Relaxed crystal structures

Ta4GaC2 (Cmcm), relaxed in r2SCAN:
{"group": "Cmcm", "cell": {"a": 3.275, "b": 10.547, "c": 11.104}, "sites": [["Ta", "4a", 0, 0, 0], ["Ta", "4c", 0, 0.4171, 0.25], ["Ta", "8f", 0, 0.2645, 0.6089], ["Ga", "4c", 0, 0.1047, 0.25], ["C", "8f", 0, 0.3633, 0.0614]]}

CaTiPd6 (P4/mmm), relaxed in r2SCAN:
{"group": "P4/mmm", "cell": {"a": 4, "c": 7.959}, "sites": [["Ca", "1a", 0, 0, 0], ["Ti", "1b", 0, 0, 0.5], ["Pd", "1c", 0.5, 0.5, 0], ["Pd", "1d", 0.5, 0.5, 0.5], ["Pd", "4i", 0, 0.5, 0.2702]]}

NbRhP (Pnma), relaxed in r2SCAN:
{"group": "Pnma", "cell": {"a": 6.352, "b": 3.744, "c": 7.156}, "sites": [["Nb", "4c", 0.0304, 0.25, 0.1665], ["Rh", "4c", 0.1483, 0.25, 0.5612], ["P", "4c", 0.2653, 0.25, 0.874]]}

Y2CuSn6 (Cmmm), relaxed in r2SCAN:
{"group": "Cmmm", "cell": {"a": 4.387, "b": 22.56, "c": 4.493}, "sites": [["Y", "4i", 0, 0.1761, 0], ["Cu", "2c", 0.5, 0, 0.5], ["Sn", "4i", 0, 0.4307, 0], ["Sn", "4j", 0, 0.0713, 0.5], ["Sn", "4j", 0, 0.2938, 0.5]]}
